Relaxed structures from a DFT study of Zr on W's site at the stacking fault on (110) in WSi2 (I4/mmm)

They can include metastable forms and reference structures, such as a clean host or a free molecule. Learned potentials proposed many of the starting structures, and made any amorphous part.

A guest at one site (Si88W43Zr), relaxed in r2SCAN:
132
Lattice="9.0289 0 0 4.4602 7.8503 0 -2.2572 0 24.9182" pbc="T T T"
Si 1.113 0.648 1.165
Si 5.629 0.648 1.164
W 3.372 1.962 1.162
W 7.886 1.962 1.162
Si 5.631 3.277 1.165
Si 10.144 3.276 1.164
Si 3.344 4.573 1.165
Si 7.858 4.573 1.165
W 5.602 5.888 1.162
W 10.116 5.888 1.162
Si 7.86 7.202 1.165
Si 12.375 7.202 1.165
Si 2.257 1.314 3.431
Si 6.773 1.314 3.434
Si 4.487 2.611 3.432
Si 9 2.61 3.434
W 2.23 3.926 3.43
W 6.746 3.926 3.428
Si 4.489 5.24 3.433
Si 9.004 5.239 3.433
Si 6.715 6.535 3.434
Si 11.23 6.536 3.434
W 4.458 7.849 3.428
W 8.975 7.849 3.43
Si 1.111 0.647 5.702
Si 5.625 0.647 5.705
W 3.372 1.962 5.689
W 7.886 1.962 5.697
Si 5.633 3.278 5.702
Si 10.149 3.277 5.705
Si 3.344 4.571 5.699
Si 7.859 4.573 5.703
W 5.602 5.887 5.699
W 10.117 5.887 5.703
Si 7.86 7.203 5.699
Si 12.374 7.201 5.703
W 4.52 0.001 7.97
Si 2.245 1.305 7.954
Si 6.777 1.315 7.97
Si 4.5 2.619 7.953
Si 8.996 2.609 7.971
W 2.224 3.923 7.97
W 6.756 3.935 7.956
Si 4.491 5.235 7.974
Si 9.001 5.237 7.974
Si 6.713 6.54 7.974
Si 11.232 6.538 7.974
W 4.448 7.839 7.956
Si 1.125 0.623 10.239
Si 5.694 0.615 10.243
W 7.887 1.963 10.235
Si 1.049 3.311 10.243
Si 5.619 3.302 10.239
Si 7.877 4.577 10.241
W 5.603 5.888 10.24
W 10.117 5.888 10.233
Si 3.328 7.199 10.241
Zr 3.372 1.963 10.267
Si 3.373 4.59 10.253
Si 7.832 7.186 10.253
Si 3.41 0.598 12.496
Si 7.913 0.643 12.469
W 1.102 1.967 12.484
W 5.644 1.958 12.484
Si 3.335 3.328 12.495
Si 7.861 3.282 12.469
Si 5.633 4.566 12.475
Si 10.133 4.58 12.48
W 3.339 5.915 12.506
W 7.866 5.861 12.506
Si 5.572 7.21 12.475
Si 10.101 7.196 12.48
W 2.258 0.004 14.734
Si -0.003 1.317 14.738
Si 4.524 1.312 14.736
Si 2.221 2.615 14.736
Si 6.748 2.609 14.738
W 4.488 3.923 14.733
Si 2.23 5.241 14.746
Si 6.746 5.234 14.743
Si 4.459 6.543 14.743
Si 8.976 6.536 14.746
W 6.773 0.002 14.753
W 9.001 3.924 14.752
Si -1.146 0.647 17.009
Si 3.369 0.648 17.006
W 1.117 1.959 17.008
W 5.628 1.967 17.008
Si 3.376 3.278 17.006
Si 7.89 3.279 17.009
Si 1.085 4.571 17.012
Si 5.6 4.573 17.014
W 3.348 5.885 17.009
W 7.857 5.891 17.008
Si 5.605 7.203 17.014
Si 10.12 7.205 17.012
W 2.258 0 19.278
W 6.772 0 19.277
Si 0.002 1.315 19.277
Si 4.516 1.315 19.277
Si 2.229 2.611 19.278
Si 6.743 2.611 19.277
W 4.487 3.925 19.279
W 9.002 3.926 19.277
Si 2.232 5.24 19.278
Si 6.746 5.24 19.278
Si 4.459 6.536 19.279
Si 8.973 6.536 19.278
Si -1.143 0.649 21.546
Si 3.371 0.649 21.546
W 1.115 1.963 21.545
W 5.63 1.962 21.545
Si 3.373 3.277 21.546
Si 7.888 3.277 21.546
Si 1.087 4.574 21.546
Si 5.601 4.574 21.546
W 3.345 5.888 21.545
W 7.86 5.888 21.545
Si 5.604 7.202 21.546
Si 10.118 7.202 21.546
W 2.257 0 23.812
W 6.772 0 23.813
Si 0.001 1.314 23.815
Si 4.516 1.314 23.814
Si 2.229 2.611 23.814
Si 6.743 2.611 23.814
W 4.487 3.925 23.813
W 9.002 3.925 23.812
Si 2.231 5.239 23.815
Si 6.745 5.239 23.815
Si 4.459 6.536 23.814
Si 8.973 6.536 23.815

A guest at one site (Si88W43Zr), relaxed in r2SCAN:
132
Lattice="9.0289 0 0 4.4602 7.8503 0 -2.2572 0 24.9182" pbc="T T T"
Si 1.116 0.649 1.161
Si 5.628 0.648 1.164
W 3.374 1.963 1.156
W 7.886 1.963 1.158
Si 5.63 3.277 1.164
Si 10.145 3.277 1.164
Si 3.344 4.573 1.164
Si 7.859 4.573 1.164
W 5.602 5.887 1.158
W 10.115 5.887 1.156
Si 7.86 7.202 1.164
Si 12.373 7.201 1.161
W 0 0 3.414
W 4.514 0 3.424
Si 2.259 1.314 3.434
Si 6.772 1.313 3.434
Si 4.487 2.612 3.436
Si 9.002 2.611 3.433
W 2.23 3.925 3.425
W 6.744 3.925 3.429
Si 4.487 5.239 3.432
Si 9.002 5.238 3.435
Si 6.717 6.537 3.434
Si 11.23 6.536 3.434
Si 5.624 0.646 5.707
Si 1.122 0.654 5.678
W 3.382 1.97 5.694
W 7.88 1.97 5.694
Si 5.629 3.278 5.706
Si 10.148 3.276 5.707
Si 3.341 4.573 5.707
Si 7.86 4.572 5.707
W 5.609 5.879 5.693
W 10.107 5.88 5.694
Si 7.865 7.204 5.706
Si 12.367 7.196 5.678
Zr 0 -0.001 8.012
W 4.514 -0.001 7.985
Si 2.272 1.321 7.976
Si 6.74 1.331 7.979
Si 4.48 2.612 7.98
Si 9 2.639 7.982
W 2.23 3.925 7.988
W 6.745 3.925 7.987
Si 4.49 5.21 7.982
Si 9.009 5.237 7.98
Si 6.749 6.518 7.979
Si 11.218 6.529 7.976
Si 1.086 3.283 10.246
Si 5.603 3.279 10.248
Si 3.374 4.568 10.247
Si 7.886 4.571 10.248
Si 1.17 0.65 10.275
Si 5.649 0.649 10.251
W 3.39 1.968 10.264
W 7.878 1.978 10.27
W 5.611 5.871 10.27
W 10.1 5.882 10.264
Si 3.29 7.2 10.275
Si 7.84 7.201 10.25
Si 3.405 0.64 12.477
Si 7.909 0.647 12.475
W 1.115 1.963 12.484
W 5.628 1.961 12.5
Si 3.345 3.285 12.474
Si 7.853 3.289 12.472
Si 5.637 4.561 12.473
Si 10.144 4.566 12.474
W 3.345 5.887 12.485
W 7.861 5.89 12.499
Si 5.58 7.203 12.475
Si 10.084 7.211 12.477
W 2.256 0.001 14.738
W 6.773 0 14.737
Si 0.004 1.312 14.736
Si 4.516 1.312 14.739
Si 2.229 2.611 14.737
Si 6.743 2.613 14.738
W 4.486 3.928 14.733
W 9.003 3.924 14.733
Si 2.231 5.24 14.737
Si 6.746 5.238 14.738
Si 4.456 6.539 14.736
Si 8.973 6.539 14.738
Si -1.145 0.647 17.006
Si 3.368 0.647 17.007
W 1.115 1.963 17.003
W 5.629 1.963 17.002
Si 3.375 3.279 17.006
Si 7.891 3.279 17.006
Si 1.084 4.572 17.006
Si 5.598 4.572 17.006
W 3.345 5.887 17.003
W 7.86 5.887 17.002
Si 5.606 7.204 17.006
Si 10.121 7.204 17.006
W 2.257 0 19.272
W 6.772 0 19.271
Si 0.002 1.315 19.274
Si 4.516 1.315 19.274
Si 2.228 2.611 19.274
Si 6.743 2.611 19.275
W 4.487 3.925 19.271
W 9.002 3.926 19.272
Si 2.232 5.24 19.274
Si 6.746 5.24 19.274
Si 4.458 6.536 19.275
Si 8.973 6.536 19.274
Si -1.143 0.649 21.543
Si 3.371 0.649 21.543
W 1.115 1.963 21.54
W 5.63 1.963 21.539
Si 3.373 3.277 21.543
Si 7.888 3.277 21.543
Si 1.087 4.574 21.543
Si 5.601 4.574 21.543
W 3.345 5.888 21.539
W 7.86 5.888 21.54
Si 5.603 7.202 21.543
Si 10.118 7.202 21.543
W 2.257 0 23.807
W 6.772 0 23.807
Si 0.001 1.314 23.812
Si 4.515 1.314 23.812
Si 2.229 2.611 23.812
Si 6.743 2.611 23.812
W 4.487 3.925 23.807
W 9.002 3.925 23.807
Si 2.231 5.239 23.813
Si 6.746 5.239 23.812
Si 4.459 6.536 23.812
Si 8.973 6.536 23.812

A guest at one site (Si88W43Zr), relaxed in r2SCAN:
132
Lattice="9.0289 0 0 4.4602 7.8503 0 -2.2572 0 24.9182" pbc="T T T"
W 3.372 1.963 1.14
Si 1.114 0.648 1.162
Si 5.629 0.649 1.161
W 7.886 1.962 1.151
Si 5.631 3.277 1.162
Si 10.144 3.275 1.162
Si 3.346 4.574 1.161
Si 7.86 4.575 1.163
W 5.602 5.888 1.151
W 10.117 5.888 1.154
Si 7.859 7.201 1.161
Si 12.373 7.201 1.163
Si 2.248 1.308 3.407
Si 6.774 1.316 3.435
Si 4.497 2.617 3.407
Si 8.999 2.61 3.435
W 2.222 3.939 3.416
W 6.754 3.931 3.418
Si 4.491 5.24 3.435
Si 9 5.238 3.436
Si 6.714 6.536 3.436
Si 11.233 6.537 3.437
W 4.45 7.844 3.418
W 8.982 7.837 3.416
Si 1.103 0.642 5.71
Si 5.655 0.629 5.709
Zr 3.372 1.963 5.718
W 7.887 1.962 5.717
Si 5.642 3.283 5.71
Si 10.119 3.296 5.708
Si 3.341 4.605 5.709
Si 7.851 4.569 5.71
W 5.602 5.888 5.719
W 10.117 5.888 5.72
Si 7.864 7.171 5.708
Si 12.383 7.206 5.71
Si 2.249 1.304 8.014
Si 6.776 1.313 7.985
Si 4.495 2.62 8.014
Si 8.997 2.612 7.985
W 2.223 3.935 8.021
W 6.755 3.931 8.013
Si 4.491 5.238 7.985
Si 9.001 5.238 7.984
Si 6.713 6.537 7.985
Si 11.233 6.536 7.984
W 4.448 7.844 8.013
W 8.981 7.84 8.021
Si 5.663 0.645 10.25
Si 1.082 3.28 10.25
Si 7.889 4.571 10.249
Si 3.315 7.204 10.248
Si 1.142 0.645 10.251
W 3.372 1.962 10.274
W 7.887 1.963 10.26
Si 5.602 3.281 10.25
Si 3.379 4.57 10.251
W 5.603 5.888 10.261
W 10.116 5.888 10.256
Si 7.826 7.206 10.251
Si 3.402 0.642 12.476
Si 7.915 0.643 12.474
W 1.114 1.964 12.487
W 5.631 1.962 12.486
Si 3.344 3.282 12.476
Si 7.858 3.282 12.474
Si 5.63 4.568 12.476
Si 10.145 4.569 12.472
W 3.344 5.888 12.484
W 7.86 5.887 12.485
Si 5.574 7.207 12.475
Si 10.089 7.207 12.472
W 2.257 0 14.732
W 6.772 0 14.732
Si 0.002 1.313 14.736
Si 4.518 1.313 14.736
Si 2.228 2.613 14.736
Si 6.743 2.613 14.736
W 4.488 3.926 14.732
W 9.002 3.926 14.732
Si 2.233 5.238 14.736
Si 6.747 5.238 14.736
Si 4.458 6.538 14.736
Si 8.973 6.538 14.736
Si -1.146 0.646 17.004
Si 3.369 0.647 17.005
W 1.115 1.962 16.998
W 5.629 1.963 16.998
Si 3.376 3.279 17.004
Si 7.89 3.279 17.004
Si 1.084 4.572 17.004
Si 5.598 4.572 17.004
W 3.345 5.887 16.998
W 7.86 5.888 16.998
Si 5.606 7.204 17.004
Si 10.121 7.204 17.004
W 2.257 0 19.267
W 6.772 0 19.267
Si 0.002 1.315 19.272
Si 4.517 1.315 19.272
Si 2.228 2.61 19.272
Si 6.743 2.61 19.272
W 4.487 3.925 19.268
W 9.002 3.925 19.267
Si 2.232 5.24 19.272
Si 6.747 5.24 19.272
Si 4.458 6.535 19.272
Si 8.973 6.536 19.272
Si -1.144 0.648 21.541
Si 3.371 0.648 21.541
W 1.115 1.963 21.534
W 5.63 1.963 21.534
Si 3.374 3.277 21.541
Si 7.888 3.277 21.541
Si 1.087 4.574 21.541
Si 5.602 4.574 21.541
W 3.345 5.888 21.534
W 7.86 5.888 21.533
Si 5.603 7.202 21.541
Si 10.118 7.202 21.541
W 2.258 0 23.801
Si 0 1.313 23.808
Si 4.515 1.315 23.81
Si 2.23 2.612 23.808
Si 6.743 2.61 23.81
W 4.489 3.926 23.801
W 9.002 3.926 23.801
Si 2.232 5.239 23.81
Si 6.746 5.239 23.81
Si 4.459 6.536 23.81
Si 8.973 6.536 23.81
W 11.23 7.849 23.801

A guest at one site (Si88W43Zr), relaxed in r2SCAN:
132
Lattice="9.0289 0 0 4.4602 7.8503 0 -2.2572 0 24.9182" pbc="T T T"
Si 1.104 0.643 1.169
Si 5.655 0.631 1.168
Zr 3.372 1.962 1.17
W 7.887 1.962 1.17
Si 5.64 3.282 1.169
Si 10.119 3.293 1.168
Si 3.342 4.605 1.168
Si 7.855 4.571 1.168
W 5.602 5.888 1.17
W 10.117 5.888 1.17
Si 7.862 7.17 1.168
Si 12.379 7.204 1.168
Si 6.775 1.315 3.444
Si 8.999 2.61 3.445
Si 4.49 5.24 3.444
Si 9.002 5.238 3.442
Si 6.715 6.535 3.445
Si 11.232 6.536 3.442
Si 2.249 1.308 3.475
Si 4.496 2.616 3.475
W 2.223 3.938 3.472
W 6.754 3.931 3.466
W 4.451 7.844 3.467
W 8.983 7.837 3.472
Si 1.111 0.646 5.717
Si 5.627 0.647 5.717
W 3.373 1.962 5.749
W 7.887 1.962 5.737
Si 5.634 3.278 5.717
Si 10.148 3.277 5.717
Si 3.343 4.571 5.717
Si 7.858 4.573 5.716
W 5.603 5.887 5.737
W 10.117 5.887 5.734
Si 7.863 7.203 5.717
Si 12.376 7.202 5.716
Si 2.258 1.311 7.989
Si 6.774 1.312 7.986
Si 4.487 2.613 7.989
Si 9 2.612 7.986
W 2.23 3.925 8.003
W 6.746 3.925 8.004
Si 4.49 5.237 7.987
Si 9.005 5.238 7.986
Si 6.715 6.538 7.987
Si 11.229 6.537 7.986
W 4.458 7.849 8.004
W 8.975 7.849 8.003
Si 1.143 0.645 10.248
Si 5.658 0.645 10.248
W 3.372 1.962 10.249
W 7.887 1.963 10.249
Si 1.087 3.28 10.247
Si 5.602 3.28 10.248
Si 3.373 4.57 10.248
Si 7.888 4.57 10.247
W 5.603 5.888 10.249
W 10.117 5.888 10.249
Si 3.316 7.205 10.247
Si 7.831 7.205 10.247
Si 3.4 0.645 12.471
Si 7.915 0.644 12.471
W 1.115 1.963 12.476
W 5.629 1.963 12.476
Si 3.344 3.28 12.471
Si 7.859 3.281 12.47
Si 5.63 4.57 12.471
Si 10.145 4.569 12.471
W 3.345 5.888 12.476
W 7.86 5.888 12.476
Si 5.574 7.206 12.471
Si 10.089 7.206 12.47
W 2.257 0.001 14.721
W 6.772 0.001 14.721
Si 0.002 1.313 14.731
Si 4.517 1.313 14.731
Si 2.228 2.613 14.731
Si 6.742 2.613 14.731
W 4.488 3.926 14.722
W 9.002 3.926 14.721
Si 2.232 5.238 14.731
Si 6.747 5.238 14.732
Si 4.458 6.538 14.731
Si 8.972 6.538 14.731
Si -1.147 0.647 16.999
Si 3.368 0.647 17
W 1.115 1.963 16.987
W 5.629 1.963 16.987
Si 3.376 3.279 16.999
Si 7.89 3.279 16.999
Si 1.083 4.572 17
Si 5.598 4.572 17
W 3.345 5.888 16.987
W 7.859 5.888 16.987
Si 5.606 7.204 17
Si 10.12 7.204 16.999
W 2.257 0 19.256
W 6.77 -0.001 19.256
Si 0 1.314 19.265
Si 4.516 1.316 19.267
Si 2.229 2.612 19.265
Si 6.742 2.61 19.268
W 4.489 3.926 19.256
W 9.001 3.926 19.256
Si 2.232 5.24 19.267
Si 6.747 5.241 19.267
Si 4.458 6.536 19.268
Si 8.972 6.536 19.268
Si -1.144 0.648 21.537
Si 3.372 0.65 21.537
W 1.115 1.963 21.511
W 5.629 1.963 21.523
Si 3.374 3.277 21.537
Si 7.887 3.276 21.537
Si 1.088 4.574 21.537
Si 5.603 4.575 21.538
W 3.345 5.888 21.523
W 7.86 5.888 21.526
Si 5.602 7.202 21.537
Si 10.116 7.201 21.538
Si -0.01 1.308 23.78
Si 4.516 1.315 23.81
Si 2.239 2.617 23.78
Si 6.742 2.611 23.81
W 4.497 3.931 23.791
W 8.994 3.939 23.786
Si 2.232 5.24 23.81
Si 6.743 5.238 23.813
Si 4.458 6.536 23.81
Si 8.976 6.538 23.813
W 6.725 7.837 23.786
W 11.222 7.845 23.791

A guest at one site (Si88W43Zr), relaxed in r2SCAN:
132
Lattice="9.0289 0 0 4.4602 7.8503 0 -2.2572 0 24.9182" pbc="T T T"
Si 1.113 0.648 1.174
Si 5.639 0.654 1.205
W 3.365 1.976 1.2
W 7.896 1.968 1.194
Si 5.631 3.277 1.174
Si 10.143 3.275 1.171
Si 3.346 4.574 1.171
Si 7.858 4.573 1.174
W 5.593 5.882 1.194
W 10.125 5.874 1.2
Si 7.85 7.196 1.205
Si 12.376 7.202 1.174
Si 2.259 1.314 3.447
Si 6.775 1.315 3.447
Si 4.486 2.61 3.447
Si 9.002 2.611 3.446
Si 4.487 5.238 3.446
Si 9.003 5.24 3.447
Si 6.715 6.535 3.447
Si 11.23 6.536 3.448
W 0 0 3.462
W 4.515 0 3.474
W 2.23 3.925 3.459
W 6.745 3.925 3.462
Si 1.112 0.646 5.716
Si 5.627 0.647 5.718
W 3.372 1.963 5.731
W 7.889 1.963 5.732
Si 5.634 3.278 5.715
Si 10.149 3.279 5.715
Si 3.341 4.571 5.715
Si 7.856 4.572 5.716
W 5.601 5.886 5.732
W 10.117 5.887 5.731
Si 7.862 7.203 5.718
Si 12.378 7.204 5.715
W 0 -0.001 7.998
W 4.514 -0.001 7.997
Si 2.26 1.312 7.984
Si 6.774 1.312 7.984
Si 4.485 2.612 7.984
Si 9 2.612 7.984
W 2.23 3.924 7.998
W 6.744 3.924 7.997
Si 4.489 5.237 7.984
Si 9.004 5.237 7.984
Si 6.715 6.537 7.984
Si 11.23 6.537 7.984
Si 1.143 0.645 10.245
Si 5.657 0.645 10.245
W 3.372 1.962 10.243
W 7.887 1.963 10.243
Si 1.087 3.28 10.245
Si 5.601 3.28 10.245
Si 3.373 4.57 10.245
Si 7.888 4.57 10.245
W 5.602 5.888 10.243
W 10.117 5.888 10.243
Si 3.317 7.205 10.245
Si 7.831 7.205 10.245
Si 3.4 0.645 12.468
Si 7.915 0.645 12.468
W 1.115 1.963 12.469
W 5.629 1.963 12.47
Si 3.344 3.28 12.468
Si 7.859 3.28 12.468
Si 5.631 4.57 12.468
Si 10.145 4.57 12.468
W 3.345 5.888 12.47
W 7.859 5.888 12.47
Si 5.575 7.205 12.468
Si 10.088 7.205 12.468
W 2.258 0.001 14.715
W 6.772 0.001 14.715
Si 0.002 1.313 14.729
Si 4.517 1.313 14.728
Si 2.228 2.613 14.729
Si 6.742 2.613 14.729
W 4.488 3.926 14.715
W 9.002 3.926 14.715
Si 2.232 5.238 14.729
Si 6.747 5.238 14.729
Si 4.458 6.538 14.728
Si 8.972 6.538 14.729
Si -1.146 0.646 16.997
Si 3.369 0.648 16.995
W 1.114 1.963 16.981
W 5.631 1.964 16.981
Si 3.376 3.278 16.997
Si 7.891 3.279 16.998
Si 1.083 4.572 16.998
Si 5.598 4.573 16.997
W 3.343 5.887 16.981
W 7.859 5.888 16.981
Si 5.604 7.203 16.994
Si 10.12 7.205 16.997
W 2.257 0 19.239
W 6.771 0 19.251
Si 0.001 1.314 19.265
Si 4.517 1.315 19.265
Si 2.229 2.611 19.266
Si 6.745 2.612 19.267
W 4.487 3.925 19.25
W 9.001 3.925 19.253
Si 2.23 5.239 19.267
Si 6.745 5.24 19.266
Si 4.457 6.536 19.266
Si 8.973 6.537 19.266
Si -1.144 0.648 21.539
Si 3.382 0.655 21.508
W 1.107 1.976 21.513
W 5.639 1.968 21.518
Si 3.374 3.278 21.539
Si 7.886 3.276 21.542
Si 1.089 4.575 21.542
Si 5.6 4.573 21.539
W 3.336 5.882 21.519
W 7.867 5.874 21.513
Si 5.593 7.196 21.508
Si 10.119 7.203 21.539
Zr 2.257 0 23.816
W 6.772 0 23.816
Si -0.025 1.331 23.816
Si 4.525 1.32 23.816
Si 2.227 2.642 23.815
Si 6.739 2.609 23.816
W 4.487 3.925 23.816
W 9.002 3.925 23.816
Si 2.235 5.242 23.816
Si 6.747 5.208 23.816
Si 4.449 6.531 23.815
Si 8.999 6.519 23.815
